Relaxed surfaces of Ag4TeO5 (C2/c)

Miller indices refer to the conventional cell with roughly a = 16.0 Å, b = 6.3 Å, c = 11.3 Å, beta = 105.1°. A slab's termination, or an adsorbate's site, needn't be the most stable one. Unless it was free, the lattice is the bulk crystal's, which may come from another functional.

A (100) slab (32 Ag, 40 O and 8 Te atoms), relaxed in r2SCAN with the first 34 atoms held:
80
Lattice="6.2421 0 0 0 11.3381 0 0 0 29.8796" pbc="T T F"
Ag 2.497 3.874 11.817
Ag 3.745 9.543 11.817
O 0.113 2.512 12.133
O 6.129 8.181 12.133
Te 4.844 1.418 12.62
Te 1.398 7.087 12.62
O 3.318 0.326 13.021
O 2.924 5.995 13.021
Ag 5.411 4.605 13.525
Ag 0.831 10.274 13.525
O 4.052 2.876 13.572
O 2.191 8.545 13.572
O 5.84 0.648 14.041
Ag 1.673 2.169 13.973
O 0.402 6.317 14.041
Ag 4.569 7.838 13.973
Ag 2.625 4.946 14.94
Ag 3.617 10.615 14.94
O 0.402 3.574 15.839
O 5.84 9.243 15.839
Ag 4.569 2.053 15.907
Ag 1.673 7.722 15.907
O 2.191 1.346 16.308
O 4.052 7.015 16.308
Ag 5.411 5.286 16.355
Ag 0.831 10.955 16.355
O 2.924 3.896 16.859
O 3.318 9.565 16.859
Te 1.398 2.804 17.26
Te 4.844 8.473 17.26
O 6.129 1.71 17.746
O 0.113 7.379 17.746
Ag 3.745 0.348 18.062
Ag 2.497 6.017 18.062
O 3.094 1.586 8.222
Ag 4.098 3.802 8.171
O 3.153 7.16 8.179
Ag 5.151 6.276 8.302
Ag 1.203 0.198 8.398
O 0.86 5.206 8.445
O 5.281 10.886 8.423
Ag 4.101 9.046 8.578
Ag 1.53 3.088 8.886
O 5.633 2.179 8.988
O 0.568 7.788 9.021
Te 1.868 6.5 9.437
Te 4.356 0.849 9.456
O 3.173 5.177 9.963
O 3.017 10.907 9.967
Ag 0.421 9.603 10.335
Ag 5.623 4.068 10.553
O 3.807 2.078 10.983
O 2.453 7.716 10.97
O 5.418 0.15 11.148
O 0.821 5.807 11.178
Ag 4.645 6.612 11.244
Ag 1.554 0.847 11.252
Ag 4.688 3.375 18.628
Ag 1.598 8.948 18.635
O 0.824 4.072 18.732
O 5.421 9.754 18.702
O 2.435 2.144 18.897
O 3.789 7.844 18.91
Ag 0.619 0.154 19.326
Ag 5.822 5.957 19.544
O 3.225 4.654 19.913
O 3.069 10.383 19.917
Te 1.886 3.374 20.424
Te 4.374 9.06 20.442
O 0.609 2.043 20.891
O 5.674 7.772 20.859
Ag 4.712 1.134 20.994
Ag 2.142 6.515 21.302
O 5.382 10.354 21.434
Ag 5.04 4.024 21.482
O 0.961 4.675 21.457
Ag 1.091 9.284 21.577
Ag 2.145 0.42 21.709
O 3.148 2.636 21.658
O 3.089 8.4 21.701

A (100) slab (32 Ag, 40 O and 8 Te atoms), relaxed in r2SCAN with the first 30 atoms held:
80
Lattice="6.2421 0 0 0 11.3381 0 0 0 28.9808" pbc="T T F"
Te 1.398 2.865 11.721
Te 4.844 8.534 11.721
O 2.924 1.773 12.122
O 3.318 7.442 12.122
Ag 5.411 0.383 12.626
Ag 0.831 6.052 12.626
O 2.191 4.323 12.673
O 4.052 9.992 12.673
O 0.402 2.095 13.142
Ag 4.569 3.616 13.074
O 5.84 7.764 13.142
Ag 1.673 9.285 13.074
Ag 2.625 0.723 14.041
Ag 3.617 6.393 14.041
O 5.84 5.021 14.94
O 0.402 10.69 14.94
Ag 1.673 3.5 15.008
Ag 4.569 9.169 15.008
O 4.052 2.793 15.409
O 2.191 8.462 15.409
Ag 5.411 1.064 15.456
Ag 0.831 6.733 15.456
O 3.318 5.343 15.96
O 2.924 11.012 15.96
Te 4.844 4.251 16.361
Te 1.398 9.92 16.361
O 0.113 3.157 16.847
O 6.129 8.826 16.847
Ag 2.497 1.795 17.163
Ag 3.745 7.464 17.163
O 3.11 2.981 7.307
O 3.132 8.65 7.307
Ag 5.076 1.882 7.486
Ag 1.166 7.551 7.486
O 0.925 0.93 7.595
O 5.317 6.599 7.595
Ag 4.095 4.826 7.662
Ag 2.147 10.495 7.662
O 0.469 3.483 8.165
O 5.773 9.153 8.165
Te 1.864 2.292 8.564
Te 4.378 7.961 8.564
O 3.209 1.007 9.082
O 3.033 6.676 9.082
Ag 0.452 5.375 9.386
Ag 5.79 11.044 9.386
O 2.424 3.525 10.078
O 3.818 9.194 10.078
O 0.814 1.574 10.305
O 5.428 7.243 10.305
Ag 4.682 2.274 10.356
Ag 1.56 7.943 10.356
Ag 3.829 5.309 10.848
Ag 2.413 10.978 10.848
O 6.126 3.971 11.263
O 0.116 9.64 11.263
Ag 1.634 4.719 17.705
Ag 4.608 10.389 17.705
O 5.463 5.53 17.843
O 0.779 11.199 17.843
O 3.796 3.668 18.056
O 2.446 9.337 18.056
Ag 5.44 1.596 18.401
Ag 0.802 7.265 18.401
O 3.093 0.604 19.11
O 3.15 6.273 19.11
Te 4.438 4.903 19.56
Te 1.804 10.572 19.56
Ag 1.493 2.562 19.78
Ag 4.749 8.231 19.78
O 5.641 3.485 20.023
O 0.601 9.154 20.023
O 0.765 0.464 20.578
O 5.477 6.133 20.578
Ag 1.187 5.185 20.74
Ag 5.055 10.854 20.74
O 3.14 4.188 20.797
O 3.103 9.857 20.797
Ag 4.002 2 20.899
Ag 2.24 7.669 20.899

A (20-1) slab (32 Ag, 40 O and 8 Te atoms), relaxed in r2SCAN with the first 31 atoms held:
80
Lattice="6.2421 0 0 3.1211 12.0434 0 0 0 28.4544" pbc="T T F"
Ag 7.916 7.034 11.547
O 3.318 11.909 11.869
Ag 2.497 4.342 12.102
Te 1.723 0.96 12.264
O 5.84 8.243 12.472
O 3.234 2.11 12.594
O 6.355 5.59 12.736
Ag 3.617 9.872 12.665
O 5.84 11.5 12.858
Te 4.844 6.74 13.066
Ag 5.618 3.358 13.228
O 3.318 7.834 13.461
Ag 4.794 0.666 13.783
O 0.931 1.466 13.93
O 3.932 5.137 13.962
Ag 7.073 9.223 13.968
Ag 1.561 6.022 14.487
Ag 2.29 2.821 15.005
O 5.431 6.906 15.011
O 8.433 10.578 15.043
Ag 4.569 11.378 15.191
O 6.045 4.209 15.512
Ag 3.745 8.686 15.746
Te 4.519 5.303 15.907
O 3.523 0.543 16.115
O 3.008 6.454 16.237
Ag 5.746 2.172 16.308
O 6.129 9.933 16.379
O 3.523 3.8 16.501
Te 7.64 11.084 16.71
Ag 6.866 7.701 16.871
O 2.71 9.861 7.238
O 6.603 7.658 7.686
Ag 4.753 9.679 7.659
O 2.572 1.904 7.805
Ag 4.493 2.908 8.182
Ag 6.572 5.652 8.153
Ag 4.313 0.15 8.328
O 3.129 7.459 8.396
Te 7.956 8.757 8.357
O 6.61 10.155 8.46
O 6.492 3.633 8.7
O 6.362 0.996 8.935
Ag 2.957 5.5 9.1
Te 1.499 2.24 9.304
Ag 3.796 10.952 9.815
O 2.774 3.563 9.918
Ag 4.651 8.303 10.167
O 8.185 8.981 10.238
O 2.427 0.767 10.367
Ag 5.508 4.628 10.573
Ag 4.753 1.525 10.875
Ag 6.813 10.409 11.207
O 0.747 2.461 11.252
O 4.115 6.254 11.364
O 6.021 0.178 17.107
Ag 1.419 4.951 17.465
O 5.328 5.847 17.543
Ag 2.29 1.532 17.602
O 8.608 9.549 17.628
Ag 4.65 10.677 18.1
O 7.007 11.254 18.605
Ag 3.907 7.06 18.727
O 0.907 2.633 18.865
Ag 4.962 1.749 18.981
O 6.527 8.483 19.068
O 2.675 4.752 19.646
Te 7.927 9.692 19.583
O 3.197 10.81 19.929
Ag 6.939 6.562 19.951
Ag 4.727 4.531 20.092
O 2.748 8.218 20.171
Te 1.688 3.321 20.433
O 3.336 2.321 20.479
Ag 4.85 9.152 20.663
O 6.656 4.672 20.908
Ag 3.37 0.249 21.04
Ag 0.353 0.476 21.024
O 6.931 10.184 21.124
O 0.985 2.271 21.816

A (110) slab (32 Ag, 40 O and 8 Te atoms), relaxed in r2SCAN with the first 31 atoms held:
80
Lattice="8.6083 0 0 -2.7805 10.9919 0 0 0 27.0479" pbc="T T F"
O 3.873 4.692 11.262
O 3.598 1.323 11.574
O 2.125 6.798 11.784
Ag 3.679 8.629 11.777
Ag 5.497 10.849 11.82
Ag 1.491 2.95 11.929
O 6.513 4.528 12.149
Ag -0.01 5.905 12.543
O 5.126 6.808 12.623
Te 2.881 0.014 12.793
O 1.894 10.039 12.767
Ag 4.617 3.019 12.935
O 6.373 1.276 12.989
Ag -1.905 8.289 13.064
O 1.38 1.138 13.173
Ag 2.914 5.496 13.524
O 4.448 9.853 13.875
Ag 7.733 2.702 13.984
Ag 1.211 7.973 14.113
O -0.546 9.716 14.059
O 3.934 0.953 14.281
Te 2.947 10.978 14.255
O 0.701 4.184 14.425
Ag 5.838 5.087 14.505
O -0.685 6.464 14.899
Ag 4.337 8.042 15.119
Ag 0.331 0.143 15.228
Ag 2.149 2.362 15.27
O 3.702 4.193 15.264
O 2.23 9.669 15.474
O 1.955 6.3 15.786
O -0.023 2.082 7.395
Ag 1.469 3.266 8.158
O -2.147 10.538 8.197
O 6.099 1.461 8.277
Te 7.843 0.781 8.522
O 2.967 4.621 8.678
Ag 4.575 3.025 8.815
Ag -0.478 5.433 8.955
Ag 2.758 8.792 9.005
O 1.519 6.953 9.108
Ag 2.339 0.886 9.511
O 6.055 4.746 9.51
Ag 6.324 8.821 9.501
O 4.16 10.301 9.54
O 4.2 6.825 9.953
O -0.069 1.445 10.145
Te 2.538 5.725 10.182
Ag 5.14 0.56 10.255
O -1.666 7.066 10.642
Ag 0.487 8.356 10.585
O 1.064 4.618 10.667
Ag 7.317 3.011 10.875
Te 5.568 5.794 11.01
O -0.654 10.059 11.336
O 6.49 0.876 15.765
Te 0.258 5.2 15.99
Ag -1.499 8.085 16.107
Ag 5.389 2.726 16.19
O 7.546 3.911 16.504
O 4.753 6.416 16.461
Ag 0.625 10.493 16.582
Te 3.308 5.264 16.86
O 5.906 9.635 17.019
O 1.632 4.17 17.125
Ag 3.544 9.937 17.387
O 1.83 0.609 17.487
O -0.203 6.245 17.566
Ag -0.385 2.263 17.742
Ag 3.216 2.155 17.97
O 4.324 4.06 17.955
Ag 6.318 5.461 18.083
Ag 1.224 8.152 18.106
O 2.792 6.337 18.409
Te -1.942 10.258 18.646
Ag 4.295 7.743 18.921
O -0.291 9.517 19.064
O -0.178 0.731 19.202
Ag 0.887 5.107 19.237
O 5.683 9.032 19.689

A (40-1) slab (48 Ag, 60 O and 12 Te atoms), relaxed in r2SCAN with the first 43 atoms held:
120
Lattice="6.2421 0 0 3.1211 21.9734 0 0 0 26.1366" pbc="T T F"
O 6.439 18.412 10.737
Ag 4.569 0.356 11.194
Ag 2.625 3.403 11.307
O 2.191 7.254 11.295
O 5.312 21.526 11.319
Ag 4.569 6.451 11.421
O 0.402 1.803 11.665
O 6.355 12.725 11.817
Ag 7.073 8.889 11.86
O 3.318 10.368 11.878
Te 4.844 11.53 11.887
Ag 2.497 14.112 12.001
O 7.053 16.035 12.104
Ag 4.682 17.043 12.306
O 8.552 18.051 12.507
Ag 6.866 19.974 12.61
Te 1.398 0.582 12.724
O 2.924 1.745 12.734
Ag 5.411 3.223 12.752
O 9.25 21.36 12.794
O 5.84 10.309 12.946
Ag 1.673 5.662 13.191
O 4.052 4.858 13.316
Ag 3.617 8.709 13.304
O 4.052 12.56 13.292
Ag 1.673 11.757 13.418
O 5.84 7.109 13.662
O 6.129 18.031 13.814
Ag 5.411 14.195 13.857
O 2.924 15.673 13.874
Te 7.64 16.836 13.884
Ag 3.745 19.418 13.998
O 5.431 21.341 14.101
Ag 4.682 0.375 14.302
O 0.811 1.383 14.504
Ag 2.497 3.306 14.607
Te 4.844 5.888 14.721
O 3.318 7.05 14.73
Ag 7.073 8.529 14.748
O 6.355 4.693 14.791
O 6.645 15.615 14.943
O 2.191 10.164 15.313
Ag 4.569 17.062 15.414
O 4.326 17.646 6.759
O 5.815 10.893 7.448
Ag 7.804 11.815 7.464
O 3.493 12.907 7.628
Ag 4.089 19.553 7.578
Te 5.591 0.748 7.672
Ag 4.528 14.892 7.786
Ag 2.704 16.894 7.793
Ag 0.684 3.904 7.913
O 7.28 21.355 7.868
O 0.912 1.923 8.117
Ag 5.794 17.199 8.095
O 6.449 5.873 8.218
Ag 7.076 9.157 8.245
O 3.717 21.446 8.409
Ag 4.322 6.318 8.536
Ag 2.526 0.625 8.639
O 2.362 7.437 8.588
O 3.294 10.52 8.71
Te 4.692 11.802 8.682
O 5.919 13.297 8.741
O 4.561 1.653 9.068
Ag 8.19 14.083 9.159
O 7.343 16.282 9.201
Ag 6.856 19.89 9.258
O 2.575 4.954 9.717
Te 1.261 6.379 9.793
O 2.744 18.525 9.754
Ag 5.32 3.497 10.016
O 6.214 7.842 9.966
Ag 3.825 8.723 10.005
O 5.576 10.759 10.175
Ag 1.65 11.329 10.357
O 3.889 12.636 10.469
Ag 5.437 14.708 10.675
Ag 3.977 19.988 10.653
O 3.225 16.033 10.81
Te 8.007 17.273 10.762
O 6.427 5.245 10.97
Ag 4.476 10.99 15.129
Ag 2.521 13.817 15.239
O 8.423 17.871 15.273
O 6.536 12.313 15.611
O 3.226 1.384 15.84
O 3.378 20.937 15.829
Te 1.741 0.178 15.881
Ag 7.006 19.415 15.933
O 3.925 4.644 16.119
Ag 6.112 2.991 16.158
O 5.91 9.816 16.461
Ag 5.204 13.966 16.546
O 5.389 6.616 16.601
Ag 3.491 8.552 16.642
Te 7.408 11.043 16.819
O 2.546 12.372 17.047
O 5.865 20.96 16.96
Ag 7.844 15.593 17.148
Ag 4.835 0.057 17.193
O 0.776 1.179 17.231
O 3.912 15.618 17.352
Ag 3.51 19.499 17.413
Ag 6.793 8.071 17.591
O 5.433 17.915 17.787
Ag 2.128 2.711 17.882
Te 4.396 5.38 17.862
O 1.996 9.708 17.94
Ag 4.341 11.676 17.932
O 3.391 6.845 18.406
O 6.437 11.628 18.409
Ag 7.415 18.009 18.397
Ag 1.516 5.86 18.735
O 3.331 4.147 18.763
O 5.914 4.943 18.798
Ag 6.573 13.647 18.866
O 6.396 15.693 18.912
Te 4.566 16.603 18.862
O 3.138 18.039 18.89
